Relaxed surfaces of Ti3Lu4O12 (P-1)

Miller indices refer to the conventional cell with roughly a = 6.1 Å, b = 6.3 Å, c = 6.1 Å, alpha = 99.9°, beta = 99.5°, gamma = 98.7°. A slab's termination, or an adsorbate's site, needn't be the most stable one. Unless it was free, the lattice is the bulk crystal's, which may come from another functional.

A (02-1) slab (16 Lu, 48 O and 12 Ti atoms), relaxed in r2SCAN:
76
Lattice="5.9863 0 0 2.9073 12.3153 0 0 0 26.2597" pbc="T T F"
O 6.223 4.622 7.515
O 3.202 2.532 7.833
O 3.559 6.05 7.838
O 0.664 0.854 7.887
O 3.605 9.989 8.137
Lu 5.429 2.714 8.312
O 5.903 11.682 8.369
Ti 5.321 5.828 8.531
Lu 8.123 11.568 8.557
Ti 2.302 1.168 8.722
Lu 2.769 7.935 8.703
Lu 2.357 4.502 8.766
O 4.993 7.916 8.766
Ti 5.282 9.754 8.891
O 7.194 9.506 9.062
O 7.08 6.333 9.264
O 1.238 2.773 9.543
O 4.57 1.232 9.599
O 4.687 4.425 9.623
O 8.426 11.516 10.632
O 2.372 0.735 10.725
O 5.043 9.826 10.75
O 2.69 7.955 10.879
O 2.515 4.761 11.061
Ti 4.369 0.837 11.345
Lu 7.384 9.786 11.323
Lu 7.015 6.328 11.466
O 4.769 6.456 11.492
Lu 1.605 2.692 11.662
O 3.843 2.632 11.826
Ti 4.264 4.507 11.753
Ti 4.292 8.251 11.924
Lu 4.229 11.62 11.937
O 6.136 4.302 12.118
O 6.006 1.128 12.315
O 6.275 8.335 12.466
O 3.186 9.772 12.635
O 6.554 11.544 12.573
O 7.343 6.389 13.625
O 3.976 4.616 13.687
O 4.254 7.825 13.793
O 1.616 2.718 13.945
O 4.394 11.859 14.141
Lu 6.301 4.541 14.323
Ti 6.238 7.909 14.335
O 3.779 1.213 14.434
Ti 6.266 11.654 14.507
Lu 6.018 1.153 14.597
O 5.76 9.705 14.768
Lu 3.514 9.833 14.794
Ti 3.253 3.008 14.915
Lu 3.145 6.375 14.937
O 8.015 11.4 15.199
O 7.84 8.206 15.381
O 5.25 3.11 15.535
O 5.487 6.335 15.509
O 2.104 4.645 15.627
O 5.843 11.736 16.637
O 0.398 1.072 16.717
O 3.053 2.614 16.661
O 3.449 9.827 16.995
O 3.336 6.654 17.198
Ti 5.248 6.407 17.369
Ti 5.32 2.677 17.538
O 5.537 8.244 17.494
Lu 8.173 11.659 17.494
Lu 7.761 8.226 17.556
Lu 2.407 4.592 17.703
Ti 5.209 10.333 17.728
Lu 2.194 1.131 17.948
O 4.627 4.479 17.891
O 6.924 6.171 18.123
O 4.421 1.314 18.427
O 0.972 2.991 18.373
O 6.971 10.11 18.421
O 4.306 11.538 18.745

A (111) slab (16 Lu, 48 O and 12 Ti atoms), relaxed in r2SCAN:
76
Lattice="9.2474 0 0 4.2902 8.2404 0 0 0 26.639" pbc="T T F"
O 7.785 2.446 7.613
O 10.35 3.86 8.071
O 0.894 0.776 8.174
O 7.658 6.656 8.237
O 10.752 7.778 8.266
O 3.77 1.451 8.38
Ti 9.222 2.409 8.605
Lu 6.085 1.583 8.699
Ti 2.632 0.043 8.779
Lu 9.728 5.912 8.761
O 5.362 3.806 9.043
Lu 2.988 3.463 9.093
Lu 12.75 7.606 9.097
Ti 6.499 5.204 9.368
O 11.808 5.599 9.532
O 5.482 6.8 9.462
O 8.215 4.529 9.754
O 8.109 1.347 9.889
O 1.551 2.417 10.293
O 7.418 8.207 10.571
O 5.656 1.311 10.873
O 9.836 6.572 11.001
O 3.354 4.017 11.265
O 6.202 5.189 11.261
O 12.723 7.201 11.345
Ti 11.662 5.635 11.489
Lu 5.768 7.292 11.723
Lu 5.262 3.26 11.849
Ti 9.02 8.126 11.81
Lu 7.736 0.986 12.014
Lu 8.299 4.918 11.959
Ti 1.921 2.528 12.079
O 10.333 4.307 12.283
O 0.741 1.038 12.396
O 7.338 3.015 12.464
O 3.651 1.809 12.653
O 7.836 6.972 12.769
O 6.024 0.013 13.169
O 2.962 5.655 13.47
O 5.44 6.936 13.87
O 5.336 3.858 13.986
O 1.648 2.652 14.175
O 8.245 4.629 14.243
O 7.9 1.36 14.356
Ti 7.065 3.139 14.56
Lu 10.498 4.681 14.625
Lu 0.688 0.749 14.68
Lu 3.724 2.407 14.79
Ti 4.256 5.781 14.829
Lu 7.508 6.615 14.916
Ti 6.572 0.032 15.15
O 9.801 6.706 15.294
O 2.784 0.478 15.378
O 5.632 1.65 15.374
O 12.688 7.335 15.638
O 3.33 4.356 15.766
O 5.858 5.7 16.068
O 7.435 3.25 16.346
O 10.125 4.32 16.75
O 0.771 1.138 16.885
O 6.426 0.069 17.107
O 7.795 7.107 17.177
Ti 2.488 0.463 17.271
Lu 5.998 2.204 17.546
Lu 9.774 6.301 17.542
O 3.624 1.861 17.596
Lu 2.901 4.084 17.94
Ti 6.355 5.624 17.86
Lu 12.796 7.995 17.878
Ti 9.011 3.258 18.034
O 5.216 4.216 18.259
O 11.772 6.13 18.373
O 5.618 7.251 18.402
O 8.092 4.891 18.466
O 7.883 1.807 18.568
O 10.448 3.221 19.026

A (10-2) slab (16 Lu, 48 O and 12 Ti atoms), relaxed in r2SCAN:
76
Lattice="6.3782 0 0 2.682 12.1781 0 0 0 25.9367" pbc="T T F"
O 4.136 4.903 7.725
O 6.903 3.933 7.835
O 4.341 1.768 7.939
O 7.153 6.628 8.063
O 3.512 12.105 8.067
O 7.28 10.735 8.151
Ti 5.959 5.253 8.542
Lu 3.011 0.052 8.562
Lu 6.449 1.973 8.639
Ti 3.568 3.348 8.688
Lu 2.852 6.528 8.797
Lu 6.425 8.628 8.767
Ti 2.621 10.614 8.842
O 2.338 8.751 9.007
O 4.886 7.043 9.169
O 2.204 2.053 9.329
O 4.836 10.207 9.509
O 5.117 3.563 9.626
O 2.667 4.649 9.895
O 8.736 10.999 10.587
O 6.197 12.122 10.613
O 6.343 1.418 10.838
O 6.561 5.492 10.762
O 6.449 8.598 10.853
O 2.729 6.964 11.018
Lu 4.96 6.997 11.389
Ti 5.364 10.352 11.378
Lu 2.084 1.486 11.548
Ti 1.908 5.281 11.515
Lu 2.072 8.994 11.539
Ti 5.128 0.211 11.701
Lu 5.639 3.492 11.677
O 4.153 1.89 12.081
O 1.434 3.54 12.088
O 4.218 9.034 12.193
O 4.172 5.034 12.421
O 6.988 10.551 12.41
O 4.509 11.674 12.534
O 1.612 5.823 13.403
O 5.646 0.284 13.516
O 5.512 6.945 13.526
O 1.903 8.463 13.743
O 2.005 1.778 13.849
O 5.664 3.429 13.856
Ti 4.69 5.108 14.236
Lu 4.179 1.826 14.259
Ti 1.531 0.037 14.422
Lu 1.355 3.833 14.389
Lu 4.049 8.503 14.397
Lu 7.54 10.499 14.548
Ti 7.136 7.145 14.559
O 3.393 10.533 14.918
O 3.475 3.901 15.099
O 6.05 8.898 15.083
O 5.939 12.005 15.175
O 6.302 5.375 15.324
O 3.764 6.498 15.35
O 0.772 0.67 16.042
O 4.701 1.755 16.31
O 7.663 7.29 16.428
O 1.235 3.265 16.607
O 7.614 10.454 16.768
O 3.783 8.746 16.93
Ti 3.5 6.883 17.095
Lu 3.269 10.968 17.139
Ti 6.25 1.971 17.248
Lu 6.074 8.869 17.17
Lu 3.369 3.345 17.297
Ti 3.858 0.066 17.394
Lu 6.806 5.266 17.375
O 5.22 6.762 17.785
O 2.609 5.392 17.87
O 5.347 10.869 17.873
O 5.477 3.551 17.997
O 2.914 1.385 18.102
O 5.682 0.416 18.212

A (001) slab (8 Lu, 24 O and 6 Ti atoms), relaxed in r2SCAN:
38
Lattice="5.9863 0 0 0.818 6.3255 0 0 0 26.1367" pbc="T T F"
O 3.883 2.895 7.518
O 1.054 4.243 7.716
Ti 5.287 3.653 8.224
O 4.881 5.609 8.388
Lu 0.936 6.219 8.504
O 0.383 2.017 8.838
Lu 2.373 3.157 9.078
O 2.491 5.369 9.746
O 4.577 3.723 9.982
Ti 4.281 5.74 10.269
O 6.162 6.198 10.556
O 3.152 1.335 10.686
Lu 5.532 2.027 10.946
O 1.413 3.201 11.148
Lu 1.636 5.22 11.907
O 3.84 5.281 12.073
Ti 2.456 2.047 12.417
O 0.817 1.084 12.584
O 4.442 2.627 12.682
O 2.362 3.698 13.455
O 5.987 5.241 13.553
Ti 4.348 4.279 13.72
O 2.964 1.044 14.063
Lu 5.168 1.106 14.23
O 5.391 3.125 14.988
Lu 1.272 4.298 15.191
O 3.652 4.991 15.451
O 0.642 0.128 15.581
Ti 2.523 0.586 15.868
O 2.228 2.603 16.155
O 4.313 0.956 16.391
Lu 4.431 3.169 17.059
O 6.421 4.309 17.298
Lu 5.868 0.107 17.633
O 1.923 0.717 17.748
Ti 1.518 2.672 17.913
O 5.75 2.082 18.421
O 2.921 3.431 18.618
